Relaxed structures: I41md NbAs(001) on Pnna GeAsSe(001)

9 cells of NbAs(001) on 2 of GeAsSe(001), with [010] along [100]; the film is strained by −1.7% and −1.7% in the plane and +1.9% along its normal. The learned potential PET-MAD placed the film on the substrate, for up to three pairs of terminations. DFT then relaxed up to 6 Å on each side of the interface, with the rest of the substrate held and the rest of the film rigid, and the same atoms of each slab alone.

The strained slab of I41md NbAs(001) alone (36 As and 36 Nb atoms), relaxed in r2SCAN+rVV10:
72
Lattice="10.1823 0 0 0 10.1889 0 0 0 23.04" pbc="T T F"
Nb 1.826 3.332 6.549
Nb 8.827 3.332 6.55
Nb 1.827 6.73 6.55
Nb 8.826 6.731 6.551
Nb 1.827 10.119 6.55
Nb 8.826 10.118 6.551
Nb 5.326 3.331 6.737
Nb 5.326 6.727 6.723
Nb 5.325 10.123 6.728
As 3.556 1.631 7.398
As 7.096 1.631 7.398
As 3.557 5.031 7.4
As 7.095 5.032 7.399
As 3.56 8.424 7.404
As 7.091 8.424 7.403
As 0.235 1.631 7.539
As 0.235 5.03 7.541
As 0.235 8.425 7.546
Nb 3.632 3.331 9.415
Nb 7.021 3.33 9.415
Nb 3.631 6.727 9.419
Nb 7.023 6.727 9.418
Nb 3.631 10.123 9.418
Nb 7.022 10.123 9.417
Nb 0.236 3.33 9.485
Nb 0.236 6.726 9.488
Nb 0.236 10.124 9.487
As 5.327 1.633 10.443
As 5.327 5.029 10.443
As 5.327 8.425 10.444
As 1.947 1.633 10.459
As 8.706 1.633 10.459
As 1.947 5.028 10.46
As 8.706 5.028 10.459
As 1.947 8.425 10.46
As 8.707 8.425 10.46
Nb 0.236 1.633 12.43
Nb 3.63 1.633 12.43
Nb 7.024 1.633 12.43
Nb 0.236 5.029 12.43
Nb 3.63 5.029 12.43
Nb 7.024 5.029 12.43
Nb 0.236 8.426 12.43
Nb 3.63 8.426 12.43
Nb 7.024 8.426 12.43
As 1.931 3.331 13.434
As 5.325 3.331 13.434
As 8.719 3.331 13.434
As 1.931 6.727 13.434
As 5.325 6.727 13.434
As 8.719 6.727 13.434
As 1.931 10.123 13.434
As 5.325 10.123 13.434
As 8.719 10.123 13.434
Nb 1.929 1.636 15.434
Nb 5.323 1.636 15.434
Nb 8.717 1.636 15.434
Nb 1.929 5.032 15.434
Nb 5.323 5.032 15.434
Nb 8.717 5.032 15.434
Nb 1.929 8.428 15.434
Nb 5.323 8.428 15.434
Nb 8.717 8.428 15.434
As 0.232 3.331 16.401
As 3.626 3.331 16.401
As 7.02 3.331 16.401
As 0.232 6.727 16.401
As 3.626 6.727 16.401
As 7.02 6.727 16.401
As 0.232 10.123 16.401
As 3.626 10.123 16.401
As 7.02 10.123 16.401
